Relaxed structures: Fm-3m HfN(100) on I4/mcm Mo2B(101)

6 cells of HfN(100) on 3 of Mo2B(101), with [001] along [1-1-1]; the film is strained by +3.3% and −4.2% in the plane and +0.3% along its normal. The learned potential PET-MAD placed the film on the substrate, for up to three pairs of terminations. DFT then relaxed up to 6 Å on each side of the interface, with the rest of the substrate held and the rest of the film rigid, and the same atoms of each slab alone.

The interface (21 B, 36 Hf, 42 Mo and 36 N atoms), relaxed in r2SCAN+rVV10:
135
Lattice="4.578 0 0 -0.8764 13.2259 0 0 0 38.4" pbc="T T F"
Mo 2.286 3.886 6.853
Mo 3.52 8.294 6.853
Mo 0.176 12.703 6.853
B 2.04 1.581 7.155
B 3.274 5.99 7.155
B -0.071 10.398 7.155
Mo 4.419 2.227 7.291
Mo 1.075 6.636 7.291
Mo 2.309 11.044 7.291
Mo 3.296 0.136 8.47
Mo -0.048 4.545 8.47
Mo 1.186 8.953 8.47
B 1.059 0.849 8.676
B 2.293 5.257 8.676
B 3.527 9.666 8.676
Mo 2.13 2.866 9.104
Mo 3.364 7.274 9.104
Mo 0.02 11.683 9.104
Mo 4.38 2.125 10.273
Mo 1.036 6.533 10.273
Mo 2.27 10.942 10.273
B 0.899 4.168 10.653
B 2.132 8.577 10.653
B 3.366 12.985 10.653
Mo 1.999 0.372 10.863
Mo 3.233 4.781 10.863
Mo -0.111 9.19 10.863
Mo 2.03 2.719 12.086
Mo 3.263 7.127 12.086
Mo -0.081 11.536 12.086
B 4.319 3.276 12.375
B 0.974 7.684 12.375
B 2.208 12.093 12.375
Mo 4.238 0.921 12.664
Mo 0.894 5.33 12.664
Mo 2.128 9.739 12.664
Mo 1.967 0.327 13.895
Mo 3.144 4.714 13.939
Mo -0.199 9.045 13.858
B 3.177 2.397 14.121
B -0.25 6.769 14.186
B 0.94 11.113 14.179
Mo 3.263 11.743 14.418
Mo 0.872 2.921 14.508
Mo 2.012 7.258 14.504
Mo 2.032 9.597 15.619
Mo 4.251 0.913 15.659
Mo 0.677 5.252 15.698
B -0.187 10.256 15.716
B 1.91 1.388 16.157
B 2.843 5.838 16.192
Mo 0.999 12.277 16.173
Mo 3.117 3.422 16.313
Mo -0.473 7.872 16.413
Mo 3.204 11.605 17.251
B 1.005 0.576 17.569
B 1.769 5.054 17.591
Mo 1.025 2.866 17.835
Mo 1.677 7.358 17.835
B 2.88 9.351 17.805
Mo 0.626 10.005 17.763
Mo 3.286 0.853 18.022
Mo 3.941 5.326 18.077
Hf 3.641 7.487 19.876
Hf 1.462 0.651 20.021
Hf 3.67 2.93 19.983
Hf 1.441 5.171 19.998
Hf 3.134 11.677 20.035
N 3.768 0.708 20.231
N 1.375 2.934 20.153
N 3.718 5.199 20.235
N 1.369 7.341 20.2
Hf 1.2 9.502 20.312
N 0.845 11.711 20.327
N 3.402 9.543 20.463
N 3.739 2.931 22.341
N 1.577 0.733 22.388
Hf 3.864 0.724 22.409
Hf 1.45 2.932 22.399
N 1.374 5.127 22.369
Hf 3.66 5.149 22.396
N 3.554 7.333 22.405
N 3.176 11.746 22.432
Hf 1.26 7.308 22.487
N 1.082 9.533 22.493
Hf 0.878 11.751 22.503
Hf 3.392 9.534 22.562
Hf 1.616 0.732 24.721
N 3.908 0.732 24.702
N 1.486 2.928 24.688
Hf 3.773 2.934 24.703
Hf 1.353 5.128 24.717
N 3.641 5.125 24.696
N 1.216 7.333 24.734
Hf 3.511 7.317 24.74
Hf 1.062 9.54 24.742
Hf 3.187 11.759 24.742
N 3.349 9.536 24.79
N 0.901 11.758 24.764
N 1.637 0.725 26.982
Hf 3.926 0.725 26.982
Hf 1.491 2.929 26.982
N 3.78 2.929 26.982
N 1.345 5.133 26.982
Hf 3.634 5.133 26.982
Hf 1.199 7.338 26.982
N 3.488 7.338 26.982
N 1.053 9.542 26.982
Hf 3.342 9.542 26.982
Hf 0.907 11.746 26.982
N 3.196 11.746 26.982
Hf 1.638 0.724 29.233
Hf 3.781 2.929 29.233
Hf 1.346 5.133 29.233
Hf 3.489 7.337 29.233
Hf 1.054 9.541 29.233
Hf 3.197 11.746 29.233
N 3.928 0.724 29.256
N 1.493 2.928 29.256
N 3.636 5.133 29.256
N 1.201 7.337 29.256
N 3.344 9.541 29.256
N 0.909 11.746 29.256
Hf 3.929 0.726 31.397
Hf 1.494 2.93 31.397
Hf 3.637 5.134 31.397
Hf 1.202 7.339 31.397
Hf 3.345 9.543 31.397
Hf 0.91 11.747 31.397
N 1.641 0.725 31.595
N 3.784 2.929 31.595
N 1.349 5.133 31.595
N 3.492 7.337 31.595
N 1.057 9.542 31.595
N 3.2 11.746 31.595

The strained slab of Fm-3m HfN(100) alone (36 Hf and 36 N atoms), relaxed in r2SCAN+rVV10:
72
Lattice="4.578 0 0 -0.8764 13.2259 0 0 0 25.6" pbc="T T F"
N 3.929 0.717 7.09
N 1.494 2.921 7.09
N 3.637 5.125 7.09
N 1.202 7.33 7.09
N 3.345 9.534 7.09
N 0.91 11.738 7.09
Hf 1.64 0.717 7.269
Hf 3.783 2.921 7.269
Hf 1.348 5.125 7.269
Hf 3.491 7.33 7.27
Hf 1.056 9.534 7.27
Hf 3.199 11.738 7.269
N 1.64 0.717 9.373
N 3.783 2.921 9.373
N 1.348 5.125 9.373
N 3.491 7.33 9.373
N 1.056 9.534 9.373
N 3.199 11.738 9.373
Hf 3.929 0.717 9.459
Hf 1.494 2.921 9.459
Hf 3.637 5.125 9.459
Hf 1.202 7.33 9.459
Hf 3.345 9.534 9.459
Hf 0.91 11.738 9.459
Hf 1.64 0.717 11.623
Hf 3.783 2.921 11.623
Hf 1.348 5.125 11.623
Hf 3.491 7.33 11.623
Hf 1.056 9.534 11.623
Hf 3.199 11.738 11.623
N 3.929 0.717 11.723
N 1.494 2.921 11.723
N 3.637 5.125 11.723
N 1.202 7.33 11.723
N 3.345 9.534 11.723
N 0.91 11.738 11.723
N 1.64 0.717 13.925
Hf 3.929 0.717 13.925
Hf 1.494 2.921 13.925
N 3.783 2.921 13.925
N 1.348 5.125 13.925
Hf 3.637 5.125 13.925
Hf 1.202 7.33 13.925
N 3.491 7.33 13.925
N 1.056 9.534 13.925
Hf 3.345 9.534 13.925
Hf 0.91 11.738 13.925
N 3.199 11.738 13.925
Hf 1.641 0.716 16.175
N 3.931 0.716 16.198
N 1.496 2.921 16.198
Hf 3.784 2.921 16.175
Hf 1.349 5.125 16.175
N 3.639 5.125 16.198
N 1.204 7.329 16.198
Hf 3.492 7.329 16.175
Hf 1.057 9.534 16.175
N 3.347 9.534 16.198
N 0.911 11.738 16.198
Hf 3.2 11.738 16.175
Hf 3.932 0.718 18.339
Hf 1.497 2.922 18.339
Hf 3.64 5.126 18.339
Hf 1.205 7.331 18.339
Hf 3.348 9.535 18.339
Hf 0.913 11.739 18.339
N 1.644 0.717 18.538
N 3.787 2.921 18.538
N 1.351 5.125 18.538
N 3.494 7.329 18.538
N 1.059 9.534 18.538
N 3.202 11.738 18.538
